Relaxed surfaces of CuGaBeSe3 (Cc)

Miller indices refer to the conventional cell with roughly a = 6.6 Å, b = 11.5 Å, c = 6.6 Å, beta = 109.5°. A slab's termination, or an adsorbate's site, needn't be the most stable one. Unless it was free, the lattice is the bulk crystal's, which may come from another functional.

A (010) slab (4 Be, 4 Cu, 4 Ga and 12 Se atoms), relaxed in r2SCAN+rVV10:
24
Lattice="6.6421 0 0 -2.2094 6.2658 0 0 0 23.6768" pbc="T T F"
Se 3.252 2.43 6.989
Se -1.18 5.529 7.024
Ga 3.065 0.209 7.639
Cu 5.316 3.286 7.629
Be 2.344 3.066 8.907
Be -2.136 6.215 8.888
Se 0.214 2.211 9.004
Se 2.43 5.337 8.969
Se 3.268 2.362 10.805
Se -1.076 5.477 10.769
Cu 1.197 6.256 10.806
Ga 5.538 3.033 10.853
Ga 4.433 6.166 12.824
Se 0.028 2.344 12.908
Cu 2.302 3.123 12.871
Se 2.163 5.495 12.872
Se 3.535 2.205 14.708
Se -0.891 5.344 14.673
Be -1.031 3.082 14.789
Be 1.239 6.199 14.77
Cu 6.421 0.153 16.048
Ga 1.96 3.342 16.038
Se -0.075 2.396 16.652
Se 2.147 5.563 16.688

A (13-3) slab (12 Be, 12 Cu, 12 Ga and 36 Se atoms), relaxed in r2SCAN+rVV10 with the first 24 atoms held:
72
Lattice="11.5039 0 0 3.8402 10.8494 0 0 0 23.9312" pbc="T T F"
Se 10.088 3.354 10.917
Se 6.203 8.716 10.905
Se 6.096 3.439 11.009
Ga 8.069 4.738 11.047
Be 4.334 4.75 11.002
Cu 12.04 4.75 11.006
Se 13.845 8.892 10.997
Ga 8.127 10.085 10.992
Cu 4.349 10.209 11.031
Be 11.998 10.186 11.01
Se 2.51 3.396 11.106
Se 10.18 8.823 11.108
Se 8.116 0.578 12.823
Se 4.336 6.065 12.835
Se 4.253 0.754 12.915
Ga 10.039 1.946 12.909
Be 2.406 2.048 12.928
Cu 6.261 2.071 12.948
Se 11.849 6.149 12.927
Cu 6.288 7.461 12.924
Be 10.086 7.461 12.92
Se 0.588 0.684 13.026
Se 8.262 6.107 13.024
Ga 13.822 7.448 12.964
Se 6.207 3.312 6.659
Se 9.863 8.902 6.834
Se 13.878 8.693 7.007
Se 2.26 3.401 7.067
Se 6.334 8.632 7.146
Se 10.143 3.263 7.255
Cu 4.361 4.341 7.629
Ga 8.025 4.276 7.661
Ga 11.858 9.733 7.699
Cu 4.359 9.752 7.703
Be 8.053 9.77 7.659
Be 11.983 4.376 7.77
Cu 6.267 2.362 8.85
Cu 10.109 7.715 8.918
Se 4.377 0.677 8.985
Ga 2.329 2.087 9.048
Se 11.903 6.1 9.027
Ga 13.929 7.372 9.027
Be 6.218 7.532 9.022
Se 0.367 0.74 9.123
Be 10.085 1.975 9.081
Se 8.121 6.212 9.1
Se 8.162 0.713 9.223
Se 4.446 6.094 9.195
Se 2.282 3.362 14.725
Se 10.129 8.817 14.719
Se 10.005 3.446 14.842
Se 6.327 3.441 14.893
Ga 4.233 4.711 14.905
Be 8.142 4.761 14.887
Se 14.017 8.845 14.928
Se 6.123 8.867 14.857
Be 4.384 10.218 14.917
Ga 8.059 10.205 14.948
Cu 11.96 4.982 15.032
Cu 12.077 10.327 14.978
Be 6.232 1.734 16.217
Ga 10.233 6.921 16.194
Cu 6.287 7.014 16.24
Ga 9.926 1.492 16.261
Cu 2.358 1.609 16.261
Be 13.997 7.129 16.29
Se 8.237 5.854 16.798
Se 0.415 0.437 16.86
Se 4.454 0.707 16.878
Se 4.239 6.028 16.881
Se 7.91 0.675 17.056
Se 12.237 6.181 17.121

A (101) slab (12 Be, 12 Cu, 12 Ga and 36 Se atoms), relaxed in r2SCAN+rVV10 with the first 24 atoms held:
72
Lattice="10.8448 0 0 0 11.5022 0 0 0 23.8313" pbc="T T F"
Ga 8.164 1.013 10.908
Ga 2.741 4.738 10.908
Se 6.873 6.814 10.939
Se 1.451 10.44 10.939
Cu 2.674 0.983 11.005
Se 1.207 2.877 10.984
Se 6.629 2.874 10.984
Cu 8.096 4.768 11.005
Se 1.406 6.79 11.004
Be 2.703 8.635 10.988
Be 8.126 8.619 10.988
Se 6.828 10.463 11.004
Ga 5.453 6.765 12.826
Ga 0.031 10.489 12.826
Se 9.54 1.039 12.923
Se 4.163 1.063 12.858
Be 5.415 2.867 12.907
Be 10.837 2.884 12.907
Se 4.117 4.712 12.923
Se 9.585 4.689 12.858
Cu 10.808 6.734 12.924
Se 3.919 8.625 12.903
Se 9.341 8.628 12.903
Cu 5.386 10.52 12.924
Se 6.836 6.878 6.795
Se 1.414 10.375 6.795
Se 1.355 6.867 6.999
Se 6.777 10.386 6.999
Se 1.11 2.843 7.137
Se 6.532 2.908 7.137
Cu 7.721 0.958 7.628
Cu 2.299 4.793 7.628
Ga 2.192 0.859 7.726
Ga 7.614 4.892 7.726
Be 7.782 8.581 7.674
Be 2.36 8.672 7.674
Cu 5.624 6.661 8.882
Cu 0.201 10.592 8.882
Se 9.611 1.03 9.008
Be 0.002 2.862 9.048
Be 5.424 2.889 9.048
Se 4.189 4.721 9.008
Ga 0.038 6.781 8.956
Ga 5.46 10.473 8.956
Se 4.139 1.015 9.097
Se 9.561 4.736 9.097
Se 3.978 8.556 9.125
Se 9.401 8.698 9.125
Ga 2.683 1.014 14.739
Se 6.672 2.81 14.748
Se 1.249 2.941 14.748
Ga 8.106 4.737 14.739
Se 1.576 6.706 14.764
Se 6.796 6.801 14.841
Be 2.712 8.604 14.842
Be 8.135 8.649 14.842
Se 1.373 10.452 14.841
Se 6.998 10.548 14.764
Cu 8.431 1.011 15.112
Cu 3.009 4.74 15.112
Ga 10.508 6.757 16.067
Ga 5.085 10.496 16.067
Be 10.463 2.755 16.208
Be 5.04 2.996 16.208
Cu 4.901 6.55 16.262
Cu 10.324 10.704 16.262
Se 3.865 8.628 16.719
Se 9.287 8.625 16.719
Se 4.044 1.051 16.759
Se 9.467 4.7 16.759
Se 9.546 1.176 17.182
Se 4.124 4.575 17.182

A (110) slab (4 Be, 4 Cu, 4 Ga and 12 Se atoms), relaxed in r2SCAN+rVV10 with the first 10 atoms held:
24
Lattice="6.6411 0 0 -1.1048 6.5514 0 0 0 24.9658" pbc="T T F"
Se 1.998 4.893 10.437
Ga -0.352 5.546 10.671
Se 0.751 1.313 11.43
Be 5.261 2.019 11.643
Se 5.326 4.158 12.395
Cu 3.093 5.008 12.571
Se 4.195 0.774 13.106
Cu 1.943 1.445 13.511
Se 1.802 3.739 14.123
Be -0.258 4.457 14.386
Se 1.211 2.742 7.305
Cu 0.381 0.724 7.782
Cu 5.744 2.947 8.284
Se 5.071 5.314 8.534
Be 3.299 6.188 9.386
Se 4.223 1.778 9.622
Ga 1.867 2.551 9.594
Se 0.848 0.028 15.08
Ga 5.254 0.981 15.298
Se 5.338 3.286 15.972
Ga 2.96 3.859 16.236
Be 2.217 0.728 16.669
Se 2.999 6.215 16.974
Se 1.936 2.47 17.795
